Relaxed structures: Pm-3m TmAu(110) on Cmcm ScGe(010)

5 cells of TmAu(110) on 6 of ScGe(010), with [1-12] along [102]; the film is strained by +4.7% and −0.9% in the plane and −1.7% along its normal. The learned potential PET-MAD placed the film on the substrate, for up to three pairs of terminations. DFT then relaxed up to 6 Å on each side of the interface, with the rest of the substrate held and the rest of the film rigid, and the same atoms of each slab alone.

The interface (25 Au, 36 Ge, 36 Sc and 25 Tm atoms), relaxed in r2SCAN+rVV10:
122
Lattice="7.5165 4.0087 0 -7.5165 8.0175 0 0 0 38.4" pbc="T T F"
Sc -0.949 4.014 6.584
Sc 2.809 4.014 6.584
Sc 6.567 4.014 6.584
Sc -4.707 8.022 6.584
Sc -0.949 8.022 6.584
Sc 2.809 8.022 6.584
Ge 0.929 2.009 6.818
Ge -2.829 6.018 6.818
Ge 0.929 6.018 6.818
Ge 4.688 6.018 6.818
Ge -2.829 10.026 6.818
Ge 0.93 10.026 6.818
Ge -0.948 2.005 8.717
Ge 2.811 2.005 8.717
Ge -4.706 6.013 8.717
Ge -0.948 6.013 8.717
Ge 2.811 6.013 8.717
Ge -0.947 10.022 8.717
Sc -2.826 4.009 9.19
Sc 0.932 4.009 9.19
Sc 4.69 4.009 9.19
Sc -6.585 8.018 9.19
Sc -2.826 8.018 9.19
Sc 0.932 8.018 9.19
Sc -0.94 2.004 11.46
Sc 2.819 2.004 11.46
Sc -4.698 6.013 11.46
Sc -0.94 6.013 11.46
Sc 2.819 6.013 11.46
Sc -0.94 10.022 11.46
Ge -2.819 4.009 11.932
Ge 0.94 4.009 11.932
Ge 4.698 4.009 11.932
Ge -6.577 8.017 11.932
Ge -2.819 8.017 11.932
Ge 0.94 8.017 11.932
Ge -0.94 4.009 13.737
Ge 2.819 4.009 13.737
Ge 6.577 4.009 13.737
Ge -4.698 8.017 13.737
Ge -0.94 8.017 13.737
Ge 2.819 8.017 13.737
Sc 0.94 2.004 14.209
Sc -2.819 6.013 14.209
Sc 0.94 6.013 14.209
Sc 4.698 6.013 14.209
Sc -2.819 10.022 14.209
Sc 0.94 10.022 14.209
Sc -0.956 4.03 16.501
Sc 2.833 3.987 16.486
Sc 6.578 4.014 16.493
Sc -4.71 8.034 16.487
Sc -0.921 8.003 16.495
Sc 2.824 8.014 16.488
Ge 0.945 10.024 16.92
Ge 0.92 2.033 16.97
Ge 0.957 5.984 16.973
Ge 4.7 6.014 16.998
Ge -2.836 6.05 16.98
Ge -2.796 9.985 16.964
Ge 2.8 2.003 18.783
Ge -0.913 6.008 18.825
Ge 2.89 5.928 18.93
Ge -4.79 6.122 18.898
Ge -0.832 9.932 18.905
Ge -1.029 2.082 18.985
Sc 4.822 3.898 19.101
Sc -2.967 4.107 19.131
Sc 1.046 7.969 19.087
Sc -6.673 8.086 19.095
Sc 0.946 4.001 19.276
Sc -2.81 8.027 19.32
Au -2.182 10.041 21.434
Au -3.342 6.073 21.463
Au -0.533 0.669 21.682
Tm 2.467 1.427 21.664
Tm -0.469 6.674 21.674
Au 2.526 7.434 21.664
Tm 1.008 10.051 21.661
Tm -1.746 3.406 21.795
Tm 3.759 4.727 21.777
Au 1.011 4.041 22.068
Tm -2.759 8.051 23.905
Au 3.186 2.936 24.147
Tm -4.203 4.856 24.063
Au -5.691 7.606 24.088
Au 0.186 8.494 24.082
Tm -1.31 11.232 24.054
Tm 0.274 2.323 24.219
Au -1.193 5.19 24.154
Tm 1.743 5.756 24.222
Au 4.782 6.027 24.175
Au -0.496 0.836 26.53
Tm -2 3.642 26.53
Au 1.007 4.043 26.53
Tm 4.014 4.444 26.53
Au -3.503 6.448 26.53
Tm -0.496 6.849 26.53
Au 2.51 7.25 26.53
Tm -5.006 9.254 26.53
Au -2 9.655 26.53
Tm 1.007 10.056 26.53
Tm 0.252 2.441 29.042
Tm -4.258 4.846 29.042
Tm 1.755 5.648 29.042
Tm -2.755 8.053 29.042
Tm -1.251 11.26 29.042
Au 3.259 2.84 29.178
Au -1.251 5.245 29.178
Au 4.763 6.047 29.178
Au -5.761 7.65 29.178
Au 0.253 8.452 29.178
Au -0.503 0.84 31.387
Au 1 4.047 31.387
Au -3.51 6.452 31.387
Au 2.503 7.254 31.387
Au -2.007 9.659 31.387
Tm -2.005 3.644 31.633
Tm 4.009 4.446 31.633
Tm -0.501 6.851 31.633
Tm -5.011 9.257 31.633
Tm 1.002 10.059 31.633

The strained slab of Pm-3m TmAu(110) alone (25 Au and 25 Tm atoms), relaxed in r2SCAN+rVV10:
50
Lattice="7.5165 4.0087 0 -7.5165 8.0175 0 0 0 24" pbc="T T F"
Tm -1.987 3.64 7.13
Tm 4.024 4.443 7.125
Tm -0.486 6.848 7.133
Tm -4.994 9.253 7.136
Tm 1.02 10.053 7.124
Au -0.485 0.837 7.33
Au 1.019 4.04 7.33
Au -3.49 6.448 7.33
Au 2.521 7.25 7.33
Au -1.99 9.653 7.33
Au 3.272 2.853 9.511
Au -1.235 5.239 9.511
Au 4.777 6.039 9.508
Au -5.746 7.632 9.508
Au 0.267 8.461 9.51
Tm 0.267 2.438 9.593
Tm -4.242 4.843 9.591
Tm 1.771 5.645 9.591
Tm -2.739 8.05 9.593
Tm -1.236 11.258 9.589
Au -0.483 0.835 11.99
Tm -1.986 3.641 11.99
Au 1.02 4.042 11.99
Tm 4.027 4.442 11.99
Au -3.489 6.447 11.99
Tm -0.483 6.848 11.99
Au 2.524 7.249 11.99
Tm -4.993 9.253 11.99
Au -1.986 9.654 11.99
Tm 1.02 10.055 11.99
Tm 0.265 2.439 14.501
Tm -4.245 4.845 14.501
Tm 1.769 5.646 14.501
Tm -2.741 8.052 14.501
Tm -1.238 11.259 14.501
Au 3.273 2.838 14.638
Au -1.237 5.244 14.638
Au 4.776 6.045 14.638
Au -5.747 7.649 14.638
Au 0.266 8.451 14.638
Au -0.49 0.839 16.847
Au 1.013 4.045 16.847
Au -3.497 6.451 16.847
Au 2.517 7.253 16.847
Au -1.993 9.658 16.847
Tm -1.991 3.643 17.092
Tm 4.022 4.445 17.092
Tm -0.488 6.85 17.092
Tm -4.998 9.255 17.092
Tm 1.016 10.057 17.092
